Relaxed structures from a DFT study of atomic H adsorbed on bare Cu2O(111)

They can include metastable forms and reference structures, such as a clean host or a free molecule. Learned potentials proposed many of the starting structures, and made any amorphous part.

A slab (Cu64HO32, net moment 1 μB), relaxed in r2SCAN+rVV10 with the first 48 atoms held:
97
Lattice="11.9648 0 0 -5.9824 10.3618 0 0 0 26" pbc="T T F"
O 3.5 1.739 5
O 9.482 1.739 5
O 0.509 6.92 5
O 6.491 6.92 5
Cu -1.04 2.603 5.627
Cu 4.942 2.603 5.627
Cu -4.031 7.784 5.627
Cu 1.951 7.784 5.627
Cu 3.378 0.077 5.687
Cu 9.361 0.077 5.687
Cu 2.124 2.662 5.716
Cu 8.107 2.662 5.716
Cu 0.387 5.258 5.687
Cu 6.369 5.258 5.687
Cu -0.867 7.843 5.716
Cu 5.116 7.843 5.716
O 0.505 3.472 6.111
O 6.487 3.472 6.111
O -2.486 8.653 6.111
O 3.496 8.653 6.111
Cu -2.011 4.684 6.224
Cu 3.971 4.684 6.224
Cu -5.002 9.865 6.224
Cu 0.98 9.865 6.224
O -0.15 0.395 7.472
O 5.833 0.395 7.472
O -3.141 5.576 7.472
O 2.841 5.576 7.472
Cu 0.05 3.676 7.914
Cu 6.032 3.676 7.914
Cu -2.941 8.857 7.914
Cu 3.041 8.857 7.914
Cu 1.334 1.229 8.211
Cu 4.325 1.218 8.158
Cu 7.316 1.229 8.211
Cu 10.307 1.218 8.158
Cu -1.658 6.41 8.211
Cu 1.334 6.399 8.158
Cu 4.325 6.41 8.211
Cu 7.316 6.399 8.158
Cu 2.772 3.872 8.253
Cu 8.754 3.872 8.253
Cu -0.219 9.053 8.253
Cu 5.763 9.053 8.253
O 2.842 2.11 8.836
O 8.824 2.11 8.836
O -0.149 7.291 8.836
O 5.833 7.291 8.836
O -0.288 3.76 9.734
O 5.75 3.828 9.733
O -3.226 8.949 9.745
O 2.724 8.933 9.739
Cu 4.228 4.721 10.293
Cu 7.288 4.736 10.268
Cu -4.727 9.897 10.292
Cu -0.26 2.037 10.434
Cu 5.756 2.102 10.401
Cu 1.205 4.651 10.389
Cu -1.717 9.835 10.359
Cu 1.254 9.834 10.424
Cu 4.208 9.847 10.369
Cu -1.743 4.646 10.472
Cu -3.218 7.244 10.48
Cu 2.758 7.215 10.452
Cu 2.703 1.815 10.665
Cu 8.714 1.93 10.664
Cu 5.726 6.955 10.665
Cu -0.211 7.077 10.654
O 11.696 0.305 11.069
O 5.738 0.375 11.055
O 2.716 5.478 11.085
O 8.745 5.528 11.163
Cu 2.967 4.056 12.315
Cu 5.938 9.211 12.278
O 5.618 6.32 12.443
O 2.55 1.283 12.457
O 8.645 1.681 12.502
Cu 8.143 4.35 12.534
O -0.217 6.892 12.477
Cu -0.193 5.085 12.747
Cu -0.419 9.906 12.727
Cu 1.154 2.44 12.801
Cu 10.166 2.686 12.79
Cu 4.259 7.515 12.815
Cu 1.334 7.856 12.769
Cu 2.762 10.23 12.784
Cu -3.568 9.853 12.894
Cu 5.57 4.553 12.985
Cu 7.111 7.266 12.97
Cu -1.748 7.838 13.014
Cu 4.077 2.101 13.066
Cu 7.035 2.319 13.081
O -0.251 3.403 13.374
O 2.897 8.54 13.368
O -3.459 8.19 13.591
O 5.499 2.927 13.782
H -0.766 9.088 13.943

A slab (Cu64HO32, net moment 1 μB), relaxed in r2SCAN+rVV10 with the first 48 atoms held:
97
Lattice="11.9648 0 0 -5.9824 10.3618 0 0 0 26" pbc="T T F"
O 3.5 1.739 5
O 9.482 1.739 5
O 0.509 6.92 5
O 6.491 6.92 5
Cu -1.04 2.603 5.627
Cu 4.942 2.603 5.627
Cu -4.031 7.784 5.627
Cu 1.951 7.784 5.627
Cu 3.378 0.077 5.687
Cu 9.361 0.077 5.687
Cu 2.124 2.662 5.716
Cu 8.107 2.662 5.716
Cu 0.387 5.258 5.687
Cu 6.369 5.258 5.687
Cu -0.867 7.843 5.716
Cu 5.116 7.843 5.716
O 0.505 3.472 6.111
O 6.487 3.472 6.111
O -2.486 8.653 6.111
O 3.496 8.653 6.111
Cu -2.011 4.684 6.224
Cu 3.971 4.684 6.224
Cu -5.002 9.865 6.224
Cu 0.98 9.865 6.224
O -0.15 0.395 7.472
O 5.833 0.395 7.472
O -3.141 5.576 7.472
O 2.841 5.576 7.472
Cu 0.05 3.676 7.914
Cu 6.032 3.676 7.914
Cu -2.941 8.857 7.914
Cu 3.041 8.857 7.914
Cu 1.334 1.229 8.211
Cu 4.325 1.218 8.158
Cu 7.316 1.229 8.211
Cu 10.307 1.218 8.158
Cu -1.658 6.41 8.211
Cu 1.334 6.399 8.158
Cu 4.325 6.41 8.211
Cu 7.316 6.399 8.158
Cu 2.772 3.872 8.253
Cu 8.754 3.872 8.253
Cu -0.219 9.053 8.253
Cu 5.763 9.053 8.253
O 2.842 2.11 8.836
O 8.824 2.11 8.836
O -0.149 7.291 8.836
O 5.833 7.291 8.836
O -0.231 3.753 9.744
O 5.714 3.764 9.74
O -3.197 8.945 9.746
O 2.71 9.004 9.726
Cu 7.237 4.695 10.277
Cu 1.202 9.932 10.286
Cu 4.255 9.88 10.274
Cu 1.259 4.635 10.42
Cu -1.698 4.68 10.378
Cu 4.227 4.667 10.369
Cu -3.187 7.22 10.439
Cu 2.744 7.28 10.4
Cu -4.676 9.849 10.399
Cu -0.231 2.032 10.451
Cu 5.743 2.061 10.48
Cu -1.723 9.817 10.472
Cu 8.803 1.769 10.666
Cu 2.788 1.898 10.655
Cu 5.857 6.996 10.668
Cu -0.164 7.111 10.668
O 11.742 0.293 11.074
O 8.75 5.484 11.063
O 2.748 5.554 11.06
O 5.726 0.35 11.178
Cu 8.548 4.028 12.274
Cu 5.527 9.23 12.303
O 8.856 1.125 12.443
O 2.723 1.716 12.476
O 5.957 6.463 12.463
O -0.164 6.848 12.506
Cu 0.339 9.511 12.534
Cu 2.941 4.731 12.734
Cu 10.212 2.323 12.826
Cu 1.171 2.674 12.767
Cu -0.267 5.037 12.791
Cu 7.348 7.626 12.812
Cu -1.677 7.86 12.793
Cu -3.279 10.272 12.753
Cu 6.086 4.67 12.892
Cu 7.367 2.082 12.962
Cu 4.258 2.658 13.015
Cu 2.921 9.717 12.977
Cu 4.423 7.275 13.061
Cu 1.451 7.482 13.08
O -0.392 3.347 13.378
O -3.214 8.592 13.385
O 5.972 3.006 13.584
O 2.992 8.089 13.771
H 3.282 3.911 13.951

A slab (Cu64HO32, net moment 1 μB), relaxed in r2SCAN+rVV10 with the first 48 atoms held:
97
Lattice="11.9648 0 0 -5.9824 10.3618 0 0 0 26" pbc="T T F"
O 3.5 1.739 5
O 9.482 1.739 5
O 0.509 6.92 5
O 6.491 6.92 5
Cu -1.04 2.603 5.627
Cu 4.942 2.603 5.627
Cu -4.031 7.784 5.627
Cu 1.951 7.784 5.627
Cu 3.378 0.077 5.687
Cu 9.361 0.077 5.687
Cu 2.124 2.662 5.716
Cu 8.107 2.662 5.716
Cu 0.387 5.258 5.687
Cu 6.369 5.258 5.687
Cu -0.867 7.843 5.716
Cu 5.116 7.843 5.716
O 0.505 3.472 6.111
O 6.487 3.472 6.111
O -2.486 8.653 6.111
O 3.496 8.653 6.111
Cu -2.011 4.684 6.224
Cu 3.971 4.684 6.224
Cu -5.002 9.865 6.224
Cu 0.98 9.865 6.224
O -0.15 0.395 7.472
O 5.833 0.395 7.472
O -3.141 5.576 7.472
O 2.841 5.576 7.472
Cu 0.05 3.676 7.914
Cu 6.032 3.676 7.914
Cu -2.941 8.857 7.914
Cu 3.041 8.857 7.914
Cu 1.334 1.229 8.211
Cu 4.325 1.218 8.158
Cu 7.316 1.229 8.211
Cu 10.307 1.218 8.158
Cu -1.658 6.41 8.211
Cu 1.334 6.399 8.158
Cu 4.325 6.41 8.211
Cu 7.316 6.399 8.158
Cu 2.772 3.872 8.253
Cu 8.754 3.872 8.253
Cu -0.219 9.053 8.253
Cu 5.763 9.053 8.253
O 2.842 2.11 8.836
O 8.824 2.11 8.836
O -0.149 7.291 8.836
O 5.833 7.291 8.836
O 5.75 3.748 9.744
O -0.27 3.763 9.74
O 2.787 8.941 9.747
O -3.269 9.002 9.726
Cu 1.253 4.694 10.276
Cu -4.776 9.93 10.287
Cu -1.724 9.878 10.276
Cu 7.24 4.631 10.419
Cu -1.757 4.667 10.367
Cu 4.282 4.674 10.379
Cu 2.794 7.216 10.439
Cu -3.237 7.277 10.4
Cu 1.309 9.844 10.402
Cu 5.754 2.027 10.452
Cu -0.239 2.061 10.481
Cu 4.262 9.815 10.47
Cu 2.822 1.766 10.666
Cu 8.777 1.894 10.654
Cu -0.127 6.995 10.668
Cu 5.814 7.107 10.668
O 5.764 0.289 11.078
O 2.766 5.48 11.065
O 8.727 5.551 11.06
O 11.712 0.348 11.176
Cu 2.564 4.017 12.269
Cu -0.459 9.224 12.304
O 2.873 1.121 12.443
O 8.72 1.704 12.476
O -0.029 6.462 12.462
O 5.808 6.827 12.503
Cu 6.305 9.492 12.526
Cu 8.923 4.721 12.731
Cu 4.235 2.312 12.825
Cu 7.165 2.659 12.766
Cu 5.72 5.017 12.795
Cu 1.363 7.619 12.816
Cu 4.3 7.845 12.801
Cu 2.712 10.261 12.755
Cu 0.103 4.67 12.894
Cu 1.386 2.077 12.966
Cu 10.25 2.65 13.018
Cu -3.066 9.709 12.969
Cu -1.567 7.269 13.057
Cu 7.421 7.468 13.075
O 5.602 3.327 13.382
O 2.767 8.583 13.393
O -0.004 3.007 13.591
O -3.003 8.079 13.761
H 9.266 3.899 13.946
